Relaxed structures from a DFT study of Co on Si's site in SiC (F-43m)

They can include metastable forms and reference structures, such as a clean host or a free molecule. Learned potentials proposed many of the starting structures, and made any amorphous part.

A periodic cell (C128CoSi127, charge +1), relaxed in HSE06:
256
Lattice="-8.6976 8.6976 8.6976 8.6976 -8.6976 8.6976 8.6976 8.6976 -8.6976" pbc="T T T"
C 7.62 7.62 -7.621
Si 8.725 6.517 -6.517
Si 6.517 8.725 -6.517
C 7.612 5.443 -5.443
C 5.442 7.612 -5.443
Si 4.352 4.352 -4.352
Si 8.702 4.348 -4.349
Si 6.526 6.526 -4.349
Si 4.348 8.702 -4.349
C 3.263 3.264 -3.264
C 7.611 3.264 -3.264
C 11.962 3.259 -3.259
C 5.438 5.438 -3.265
C 9.786 5.434 -3.26
C 3.264 7.611 -3.264
C 7.611 7.611 -3.262
C 5.434 9.786 -3.26
C 3.259 11.962 -3.259
Si 4.357 2.18 -2.18
Si 8.698 2.175 -2.175
Si 13.046 2.171 -2.171
Si 10.873 4.346 -2.172
Si 2.18 4.358 -2.18
Si 6.525 4.351 -2.176
Si 4.351 6.526 -2.176
Si 8.698 6.523 -2.172
Si 2.175 8.698 -2.175
Si 6.522 8.698 -2.172
Si 4.346 10.873 -2.172
Si 2.171 13.046 -2.171
C 3.268 1.09 -1.091
C 7.61 1.088 -1.088
C 11.959 1.086 -1.087
C 1.09 3.268 -1.09
C 5.438 3.263 -1.089
C 9.785 3.261 -1.087
C 3.263 5.438 -1.089
C 7.61 5.436 -1.087
C 1.088 7.61 -1.088
C 5.436 7.611 -1.087
C 3.261 9.785 -1.087
C 1.086 11.959 -1.087
Co 0 0 0
Si 4.355 0 0
Si 8.697 0 0
Si 13.04 0 0
Si 2.18 2.181 -0.027
Si 6.525 2.175 -0.001
Si 10.87 2.175 0.001
Si 4.349 4.349 -0.005
Si 8.697 4.349 0
Si 0 4.355 0
Si 2.175 6.525 -0.001
Si 6.522 6.522 -0.001
Si 0 8.698 0
Si 4.348 8.698 0
Si 2.175 10.87 0.001
Si 0 13.04 0
C 3.268 -1.091 1.09
C 7.61 -1.088 1.088
C 11.959 -1.087 1.086
C 1.077 1.077 1.077
C 5.436 1.086 1.086
C 9.784 1.088 1.088
C 14.126 1.09 1.09
C -1.091 3.268 1.09
C 3.255 3.255 1.086
C 7.61 3.261 1.087
C 11.957 3.263 1.089
C 1.086 5.436 1.086
C 5.433 5.433 1.087
C 9.784 5.436 1.087
C -1.088 7.61 1.088
C 3.261 7.61 1.087
C 7.609 7.61 1.087
C 1.088 9.785 1.088
C 5.436 9.784 1.087
C -1.087 11.959 1.086
C 3.263 11.957 1.089
C 1.09 14.127 1.09
Si 4.357 -2.18 2.18
Si 8.698 -2.175 2.175
Si 13.046 -2.171 2.171
Si 2.18 -0.028 2.181
Si 6.525 -0.001 2.175
Si 10.87 0.001 2.175
Si -0.028 2.181 2.181
Si 4.348 2.171 2.171
Si 8.697 2.175 2.175
Si 13.037 2.18 2.18
Si 2.171 4.349 2.171
Si 6.521 4.346 2.172
Si -2.181 4.358 2.18
Si 10.869 4.351 2.176
Si -0.001 6.525 2.175
Si 4.346 6.522 2.172
Si 8.696 6.523 2.172
Si -2.175 8.698 2.175
Si 2.175 8.697 2.175
Si 6.522 8.697 2.172
Si 0.001 10.87 2.175
Si 4.351 10.869 2.176
Si -2.172 13.046 2.171
Si 2.18 13.037 2.18
C 3.263 -3.264 3.264
C 7.611 -3.264 3.264
C 11.962 -3.259 3.259
C 1.09 -1.091 3.269
C 5.438 -1.089 3.263
C 9.785 -1.087 3.261
C -1.091 1.09 3.269
C 3.255 1.086 3.255
C 7.61 1.087 3.261
C 11.957 1.088 3.263
C -3.264 3.264 3.264
C 1.085 3.255 3.255
C 5.433 3.259 3.259
C 9.784 3.264 3.264
C -1.089 5.438 3.263
C 3.259 5.433 3.259
C 7.609 5.434 3.26
C -3.265 7.611 3.264
C 1.086 7.61 3.261
C 5.434 7.609 3.26
C -1.087 9.785 3.261
C 3.264 9.784 3.264
C -3.259 11.962 3.259
C 1.088 11.957 3.263
Si 8.702 -4.349 4.348
Si 10.873 -2.172 4.346
Si 4.349 -0.005 4.349
Si 8.697 0 4.349
Si 2.171 2.171 4.349
Si 6.521 2.172 4.346
Si -0.005 4.349 4.349
Si 4.345 4.345 4.345
Si 8.692 4.348 4.348
Si 2.172 6.522 4.346
Si 6.517 6.517 4.34
Si -4.349 8.702 4.348
Si 0 8.698 4.349
Si 4.348 8.693 4.348
Si -2.172 10.873 4.346
Si 4.352 -4.352 4.352
Si 2.18 -2.18 4.358
Si 6.525 -2.176 4.351
Si 0 0 4.355
Si -2.181 2.18 4.358
Si 10.869 2.176 4.351
Si -4.353 4.352 4.352
Si -2.176 6.526 4.351
Si 2.176 10.869 4.351
C 7.612 -5.443 5.443
C 5.438 -3.265 5.439
C 9.786 -3.26 5.434
C 3.263 -1.089 5.438
C 7.61 -1.087 5.436
C 1.086 1.086 5.436
C 5.433 1.087 5.433
C 9.784 1.087 5.436
C -1.089 3.263 5.438
C 3.259 3.259 5.433
C 7.609 3.26 5.434
C -3.265 5.438 5.439
C 1.086 5.433 5.433
C 5.433 5.434 5.434
C 9.783 5.443 5.443
C -5.443 7.612 5.443
C -1.088 7.611 5.436
C 3.259 7.609 5.434
C 7.607 7.607 5.429
C -3.26 9.786 5.434
C 1.087 9.784 5.436
C 5.442 9.783 5.443
Si 8.725 -6.517 6.517
Si 6.526 -4.349 6.526
Si 4.351 -2.176 6.526
Si 8.698 -2.173 6.523
Si 2.175 -0.001 6.525
Si 6.522 -0.001 6.523
Si -0.001 2.175 6.525
Si 4.346 2.172 6.522
Si 8.696 2.172 6.523
Si 2.172 4.346 6.522
Si 6.517 4.34 6.517
Si -2.176 4.351 6.526
Si -4.349 6.526 6.526
Si -0.001 6.522 6.523
Si 4.34 6.517 6.517
Si 8.67 6.517 6.517
Si -6.517 8.725 6.517
Si -2.173 8.698 6.523
Si 2.172 8.697 6.523
Si 6.517 8.67 6.517
C 7.62 -7.621 7.621
C 5.442 -5.443 7.612
C 3.264 -3.264 7.611
C 7.611 -3.262 7.611
C 1.088 -1.088 7.611
C 5.436 -1.087 7.611
C -1.088 1.088 7.611
C 3.261 1.087 7.61
C 7.609 1.087 7.61
C -3.265 3.264 7.611
C 1.086 3.261 7.61
C 5.434 3.26 7.609
C -5.443 5.443 7.612
C -1.088 5.436 7.611
C 3.259 5.434 7.609
C 7.607 5.429 7.607
C -7.621 7.62 7.621
C -3.262 7.611 7.611
C 1.087 7.61 7.61
C 5.429 7.607 7.607
Si 6.517 -6.517 8.725
Si 4.348 -4.349 8.702
Si 2.175 -2.175 8.698
Si 6.522 -2.173 8.699
Si 0 0 8.698
Si 4.348 0 8.698
Si -2.175 2.175 8.698
Si 2.175 2.175 8.697
Si 6.522 2.172 8.697
Si -4.349 4.348 8.702
Si 0 4.349 8.698
Si 4.348 4.348 8.693
Si -6.517 6.517 8.725
Si -2.173 6.523 8.699
Si 2.172 6.523 8.697
Si 6.517 6.517 8.67
C 5.434 -3.26 9.786
C 3.261 -1.087 9.785
C 1.088 1.088 9.785
C 5.436 1.087 9.784
C -1.087 3.261 9.785
C 3.264 3.264 9.784
C -3.26 5.434 9.786
C 1.087 5.436 9.784
C 5.442 5.443 9.783
Si 4.346 -2.172 10.874
Si 2.175 0.001 10.87
Si 0.001 2.175 10.87
Si 4.351 2.176 10.87
Si -2.172 4.346 10.874
Si 2.176 4.351 10.87
C 3.259 -3.259 11.962
C 1.086 -1.087 11.959
C -1.087 1.086 11.959
C 3.263 1.088 11.957
C -3.259 3.259 11.962
C 1.088 3.263 11.957
Si 2.171 -2.171 13.046
Si 0 0 13.04
Si -2.172 2.171 13.046
Si 2.18 2.18 13.037
C 1.09 1.09 14.127

A periodic cell (C128CoSi127, net moment 1 μB), relaxed in HSE06:
256
Lattice="-8.6976 8.6976 8.6976 8.6976 -8.6976 8.6976 8.6976 8.6976 -8.6976" pbc="T T T"
Si 6.542 8.704 -6.542
C 5.447 7.609 -5.448
C 9.78 7.605 -5.443
Si 6.529 6.521 -4.354
Si 10.87 6.521 -4.352
Si 4.356 8.699 -4.356
Si 4.35 4.35 -4.35
C 3.261 3.266 -3.261
C 7.61 3.257 -3.258
C 11.962 3.26 -3.259
C 5.438 5.437 -3.264
C 9.785 5.434 -3.262
C 3.267 7.613 -3.268
C 7.612 7.611 -3.266
C 5.44 9.785 -3.265
C 3.263 11.955 -3.263
Si 4.345 2.176 -2.172
Si 8.698 2.172 -2.171
Si 13.051 2.177 -2.168
Si 6.523 4.349 -2.175
Si 10.872 4.349 -2.173
Si 2.179 4.364 -2.179
Si 4.354 6.528 -2.177
Si 8.697 6.523 -2.177
Si 2.178 8.698 -2.178
Si 6.526 8.698 -2.177
Si 4.351 10.87 -2.176
Si 2.174 13.039 -2.174
C 3.253 1.093 -1.083
C 7.608 1.087 -1.085
C 11.964 1.087 -1.085
C 1.092 3.29 -1.092
C 5.434 3.264 -1.087
C 9.785 3.261 -1.086
C 3.266 5.445 -1.089
C 7.611 5.436 -1.088
C 1.089 7.613 -1.089
C 5.44 7.612 -1.089
C 9.782 7.611 -1.088
C 3.265 9.782 -1.088
C 1.088 11.95 -1.088
C 3.266 14.12 -1.085
C 1.087 16.242 -1.089
Co 0.001 0 0.001
Si 4.34 0 0
Si 8.697 0 0
Si 13.054 0 0
Si 2.171 2.2 -0.011
Si 6.52 2.175 0
Si 10.874 2.175 0.001
Si 8.697 4.349 0
Si -0.001 4.364 0
Si 4.352 4.357 -0.002
Si 2.177 6.529 0
Si 6.526 6.525 0
Si -0.001 8.698 0
Si 4.353 8.698 0
Si 2.177 10.867 0.001
Si -0.001 13.031 0
Si 4.352 13.038 0.002
Si 2.171 15.195 0.011
C 7.608 -1.087 1.086
C 5.43 1.087 1.085
C 9.786 1.087 1.086
C 14.141 1.093 1.084
C 1.088 1.153 1.089
C -1.093 3.29 1.093
C 3.266 3.275 1.086
C 7.609 3.261 1.087
C 11.96 3.264 1.088
C 1.088 5.445 1.089
C 5.439 5.44 1.088
C 9.784 5.436 1.089
C -1.09 7.613 1.09
C 3.265 7.613 1.089
C 7.612 7.611 1.089
C 1.089 9.782 1.09
C 5.44 9.783 1.089
C 3.266 11.95 1.09
C -1.089 11.95 1.089
C 1.092 14.106 1.093
C -1.089 16.243 1.088
Si 8.698 -2.172 2.172
Si 2.155 -0.006 2.156
Si 6.519 0 2.171
Si 10.875 0 2.171
Si -0.012 2.201 2.172
Si 4.343 2.177 2.169
Si 8.697 2.172 2.172
Si 13.049 2.177 2.173
Si 6.522 4.349 2.174
Si 10.871 4.349 2.176
Si -2.18 4.364 2.18
Si 2.174 4.356 2.175
Si -0.001 6.529 2.178
Si 4.351 6.526 2.177
Si 8.697 6.523 2.177
Si -2.179 8.698 2.179
Si 2.178 8.697 2.179
Si 6.526 8.697 2.178
Si 0 10.867 2.178
Si 4.354 10.868 2.178
Si -2.175 13.039 2.175
Si 2.179 13.031 2.18
Si 0.011 15.195 2.172
C 7.61 -3.257 3.259
C 11.962 -3.26 3.259
C 5.431 -1.087 3.258
C 9.786 -1.085 3.257
C -1.084 1.093 3.254
C 3.249 1.089 3.25
C 7.608 1.085 3.257
C 11.963 1.087 3.258
C -3.262 3.266 3.262
C 1.085 3.275 3.267
C 5.433 3.26 3.259
C 9.785 3.257 3.259
C -1.09 5.445 3.267
C 3.263 5.44 3.264
C 7.61 5.434 3.263
C 11.956 5.437 3.265
C -3.269 7.613 3.268
C 1.088 7.613 3.266
C 5.44 7.61 3.266
C 9.782 7.61 3.267
C -1.089 9.782 3.266
C 3.268 9.782 3.268
C 1.089 11.95 3.267
C -3.264 11.955 3.263
C -1.086 14.12 3.266
C 3.261 14.129 3.262
Si 8.699 -4.341 4.346
Si 6.521 -2.172 4.346
Si 10.875 -2.17 4.344
Si -0.001 0 4.341
Si 4.34 -0.001 4.341
Si 8.697 0 4.345
Si -2.173 2.177 4.346
Si 2.168 2.177 4.344
Si 6.519 2.17 4.344
Si 10.874 2.172 4.346
Si 4.347 4.348 4.348
Si 8.695 4.34 4.345
Si 4.35 -4.35 4.35
Si -4.351 4.35 4.35
Si -0.003 4.357 4.353
Si -2.178 6.528 4.355
Si 2.176 6.526 4.352
Si 6.524 6.521 4.353
Si 10.866 6.52 4.354
Si -4.357 8.699 4.357
Si -0.001 8.698 4.354
Si 4.356 8.696 4.357
Si -2.177 10.87 4.352
Si 2.177 10.868 4.355
Si 0.002 13.038 4.353
C 7.612 -5.423 5.432
C 5.434 -3.258 5.435
C 9.787 -3.252 5.431
C 3.257 -1.087 5.432
C 7.608 -1.085 5.433
C 1.084 1.087 5.431
C 5.429 1.085 5.43
C 9.786 1.085 5.433
C -1.088 3.264 5.435
C 3.259 3.26 5.434
C 7.608 3.252 5.431
C -3.265 5.437 5.439
C 1.087 5.441 5.44
C 5.436 5.432 5.437
C 9.782 5.422 5.432
C -5.448 7.609 5.448
C -1.09 7.612 5.441
C 3.265 7.61 5.44
C 7.614 7.604 5.444
C -3.266 9.785 5.44
C 1.089 9.783 5.441
C 5.448 9.786 5.448
Si 8.709 -6.498 6.527
Si 6.523 -4.342 6.524
Si 4.345 -2.172 6.522
Si 8.697 -2.169 6.521
Si 2.17 0 6.52
Si 6.519 0 6.52
Si -0.001 2.175 6.521
Si 4.343 2.17 6.52
Si 8.697 2.169 6.521
Si -2.176 4.349 6.524
Si 2.173 4.349 6.523
Si 6.518 4.333 6.519
Si -4.355 6.521 6.529
Si -0.001 6.525 6.527
Si 4.352 6.521 6.525
Si 8.686 6.497 6.526
Si -6.543 8.704 6.543
Si -2.178 8.698 6.527
Si 2.177 8.697 6.527
Si 6.542 8.691 6.543
C 7.609 -7.546 7.61
C 5.431 -5.423 7.613
C 3.258 -3.257 7.611
C 7.609 -3.253 7.609
C 5.432 -1.085 7.609
C -1.086 1.087 7.609
C 3.256 1.085 7.609
C 7.608 1.084 7.609
C -3.259 3.257 7.611
C 1.086 3.261 7.61
C 5.43 3.252 7.609
C -1.089 5.436 7.612
C 3.262 5.434 7.61
C 7.605 5.408 7.605
C -3.267 7.611 7.613
C 1.088 7.611 7.613
C 5.443 7.604 7.615
Si 6.526 -6.497 8.71
Si 4.345 -4.341 8.7
Si 2.171 -2.172 8.698
Si 6.52 -2.169 8.698
Si -0.001 0 8.698
Si 4.344 0 8.698
Si -2.172 2.172 8.698
Si 2.171 2.172 8.698
Si 6.52 2.169 8.698
Si -0.001 4.349 8.698
Si 4.344 4.34 8.696
Si -2.178 6.523 8.698
Si 2.176 6.523 8.698
Si 6.525 6.497 8.686
C 5.43 -3.252 9.787
C 3.256 -1.085 9.787
C 1.085 1.087 9.787
C 5.432 1.085 9.787
C -1.087 3.261 9.786
C 3.258 3.257 9.786
C -3.263 5.434 9.786
C 1.088 5.436 9.784
C 5.431 5.422 9.783
C -5.444 7.605 9.781
C 3.266 7.61 9.783
Si 4.343 -2.17 10.876
Si 2.17 0 10.876
Si 0 2.175 10.875
Si 4.345 2.172 10.874
Si -2.174 4.349 10.873
Si 2.175 4.349 10.872
Si -4.353 6.521 10.871
Si 4.354 6.521 10.867
C -1.085 1.087 11.965
C 3.257 1.087 11.964
C -3.26 3.26 11.963
C 1.087 3.264 11.961
Si -0.001 0 13.055
Si -2.169 2.177 13.052
Si 2.172 2.176 13.05
C 1.083 1.093 14.142

A periodic cell (C128CoSi127, charge -1, net moment 2 μB), relaxed in r2SCAN:
256
Lattice="-8.7133 8.7133 8.7133 8.7133 -8.7133 8.7133 8.7133 8.7133 -8.7133" pbc="T T T"
C 7.619 7.562 -7.562
Si 8.712 6.522 -6.522
Si 6.565 8.705 -6.537
C 7.627 5.424 -5.424
C 11.977 5.444 -5.445
C 5.447 7.624 -5.439
C 9.8 7.617 -5.433
Si 4.355 4.355 -4.356
Si 6.537 6.53 -4.356
Si 10.889 6.534 -4.354
Si 4.361 8.712 -4.357
Si 8.713 4.346 -4.346
C 7.623 3.258 -3.258
C 11.983 3.266 -3.266
C 5.444 5.443 -3.264
C 9.803 5.44 -3.262
C 3.268 7.626 -3.267
C 7.624 7.622 -3.264
C 5.446 9.803 -3.264
Si 4.341 2.173 -2.173
Si 8.713 2.173 -2.173
Si 13.08 2.178 -2.178
Si 6.531 4.351 -2.176
Si 10.894 4.354 -2.176
Si 4.356 6.535 -2.178
Si 8.712 6.532 -2.178
Si 2.178 8.713 -2.18
Si 6.535 8.713 -2.179
Si 4.356 10.891 -2.179
C 3.246 1.088 -1.088
C 7.621 1.086 -1.086
C 11.99 1.087 -1.088
C 5.439 3.264 -1.088
C 9.805 3.263 -1.087
C 3.267 5.449 -1.09
C 7.623 5.442 -1.088
C 5.446 7.624 -1.089
C 9.801 7.623 -1.088
C 3.267 9.802 -1.089
C 3.265 14.153 -1.089
Co -0.001 0 0
Si 4.334 0 0
Si 8.713 0 0
Si 13.092 0 0
Si 2.147 2.176 0.007
Si 6.527 2.175 0
Si 10.899 2.175 0
Si 0 4.357 0
Si 4.351 4.356 0.001
Si 8.713 4.353 0
Si 2.177 6.535 0
Si 6.534 6.534 0
Si 0 8.713 0
Si 4.356 8.713 0
Si 2.177 10.892 -0.001
Si 0 13.069 0
Si 4.352 13.071 -0.001
Si 2.148 15.251 -0.007
C 3.246 -1.088 1.088
C 7.621 -1.086 1.086
C 11.99 -1.088 1.087
C 5.436 1.087 1.087
C 9.805 1.086 1.086
C 14.179 1.088 1.088
C -1.088 3.28 1.096
C 3.265 3.273 1.089
C 7.621 3.263 1.087
C 11.987 3.264 1.088
C 1.089 5.449 1.091
C 5.445 5.446 1.088
C 9.803 5.442 1.088
C -1.089 7.625 1.09
C 3.267 7.625 1.089
C 7.624 7.623 1.088
C 1.088 9.802 1.09
C 5.446 9.802 1.088
C -1.09 11.977 1.091
C 3.267 11.978 1.09
C 1.087 14.146 1.096
C 1.093 1.15 1.151
Si 4.341 -2.173 2.173
Si 8.713 -2.173 2.173
Si 13.08 -2.178 2.178
Si 2.148 0.007 2.176
Si 6.527 0 2.175
Si 10.899 0 2.175
Si 0 2.19 2.191
Si 4.346 2.178 2.178
Si 8.713 2.173 2.173
Si 13.084 2.173 2.173
Si -2.176 4.359 2.179
Si 2.175 4.357 2.183
Si 6.532 4.354 2.176
Si 10.895 4.352 2.176
Si 0 6.535 2.181
Si 4.356 6.535 2.178
Si 8.713 6.532 2.178
Si -2.179 8.713 2.179
Si 2.178 8.713 2.179
Si 6.535 8.714 2.178
Si -0.001 10.891 2.181
Si 4.356 10.892 2.178
Si -2.176 13.069 2.183
Si 2.175 13.067 2.179
C 7.623 -3.258 3.258
C 11.983 -3.266 3.266
C 5.439 -1.088 3.264
C 9.805 -1.087 3.263
C -1.088 1.096 3.281
C 3.265 1.089 3.273
C 7.621 1.087 3.263
C 11.987 1.088 3.264
C -3.265 3.269 3.269
C 1.086 3.289 3.289
C 5.443 3.266 3.266
C 9.803 3.258 3.258
C 3.268 5.449 3.27
C 7.622 5.441 3.262
C -1.091 5.452 3.273
C -3.269 7.626 3.267
C 1.09 7.625 3.271
C 5.446 7.623 3.264
C 9.802 7.622 3.264
C -1.091 9.801 3.271
C 3.268 9.801 3.267
C -3.269 11.977 3.27
C 1.09 11.975 3.273
Si 8.712 -4.346 4.346
Si 8.713 4.346 4.346
Si 4.355 -4.356 4.355
Si 6.531 -2.176 4.351
Si 10.894 -2.176 4.354
Si -0.001 0 4.357
Si 4.352 0.001 4.356
Si 8.713 0 4.352
Si -2.176 2.179 4.359
Si 2.175 2.183 4.357
Si 6.532 2.176 4.354
Si 10.895 2.176 4.352
Si -4.356 4.356 4.355
Si 0 4.367 4.367
Si 4.357 4.358 4.358
Si -2.181 6.537 4.359
Si 2.182 6.538 4.361
Si 6.537 6.535 4.354
Si 10.888 6.53 4.356
Si 0 8.713 4.361
Si 4.361 8.715 4.357
Si -2.182 10.889 4.362
Si 2.181 10.889 4.359
C 7.627 -5.424 5.424
C 11.977 -5.445 5.444
C 5.444 -3.264 5.443
C 9.803 -3.262 5.44
C 3.267 -1.09 5.449
C 7.623 -1.088 5.442
C 1.089 1.091 5.449
C 5.445 1.088 5.446
C 9.803 1.088 5.442
C 3.268 3.27 5.449
C 7.622 3.262 5.44
C 11.981 3.264 5.443
C -3.271 5.447 5.447
C 5.449 5.444 5.444
C 9.799 5.425 5.424
C -1.092 7.626 5.45
C 3.274 7.625 5.449
C 7.625 7.617 5.433
C -3.275 9.802 5.449
C 1.092 9.8 5.45
C 5.447 9.803 5.439
C -1.091 3.273 5.452
C 1.09 5.455 5.455
Si 8.712 -6.523 6.522
Si 6.538 -4.356 6.53
Si 10.889 -4.354 6.534
Si 4.356 -2.178 6.535
Si 8.713 -2.178 6.532
Si 2.177 0 6.535
Si 6.534 0 6.534
Si 0 2.181 6.535
Si 4.356 2.179 6.535
Si 8.713 2.178 6.532
Si -2.182 4.359 6.537
Si 2.182 4.362 6.537
Si 6.537 4.354 6.534
Si 10.888 4.356 6.53
Si -4.367 6.535 6.535
Si 0 6.54 6.54
Si 4.371 6.54 6.54
Si 8.714 6.523 6.523
Si -2.186 8.713 6.538
Si 2.186 8.713 6.538
Si 6.565 8.721 6.537
C 7.619 -7.562 7.562
C 5.447 -5.44 7.624
C 9.8 -5.433 7.617
C 3.268 -3.267 7.626
C 7.624 -3.264 7.622
C 5.446 -1.089 7.624
C 9.801 -1.088 7.623
C -1.089 1.09 7.625
C 3.267 1.089 7.625
C 7.624 1.088 7.623
C -3.269 3.267 7.625
C 1.09 3.271 7.625
C 5.446 3.264 7.623
C 9.802 3.264 7.622
C -1.092 5.45 7.626
C 3.274 5.449 7.625
C 7.625 5.433 7.617
C -3.278 7.626 7.626
C 1.092 7.627 7.627
C 5.466 7.625 7.625
C 9.807 7.563 7.563
Si 6.565 -6.538 8.706
Si 4.361 -4.358 8.712
Si 2.178 -2.179 8.713
Si 6.536 -2.179 8.713
Si 0 0 8.713
Si 4.356 0 8.713
Si -2.179 2.179 8.713
Si 2.178 2.179 8.713
Si 6.536 2.178 8.714
Si 0 4.361 8.713
Si 4.361 4.357 8.714
Si -2.186 6.538 8.713
Si 2.186 6.538 8.713
Si 6.565 6.537 8.721
C 5.446 -3.264 9.803
C 3.267 -1.089 9.802
C 1.088 1.09 9.801
C 5.446 1.089 9.802
C -1.091 3.271 9.801
C 3.268 3.267 9.801
C -3.274 5.449 9.802
C 1.092 5.45 9.8
C 5.447 5.439 9.803
Si 4.356 -2.179 10.891
Si 2.177 0 10.892
Si -0.001 2.181 10.891
Si 4.356 2.178 10.892
Si -2.182 4.362 10.889
Si 2.181 4.359 10.889
C 3.268 -3.27 11.978
C -1.089 1.091 11.977
C 3.267 1.09 11.978
C -3.269 3.27 11.977
C 1.09 3.273 11.975
Si 0 0 13.069
Si 4.352 -0.001 13.071
Si -2.176 2.183 13.069
Si 2.175 2.179 13.067
C 1.087 1.096 14.146
C 3.265 -1.089 14.153
Si 2.148 -0.007 15.251
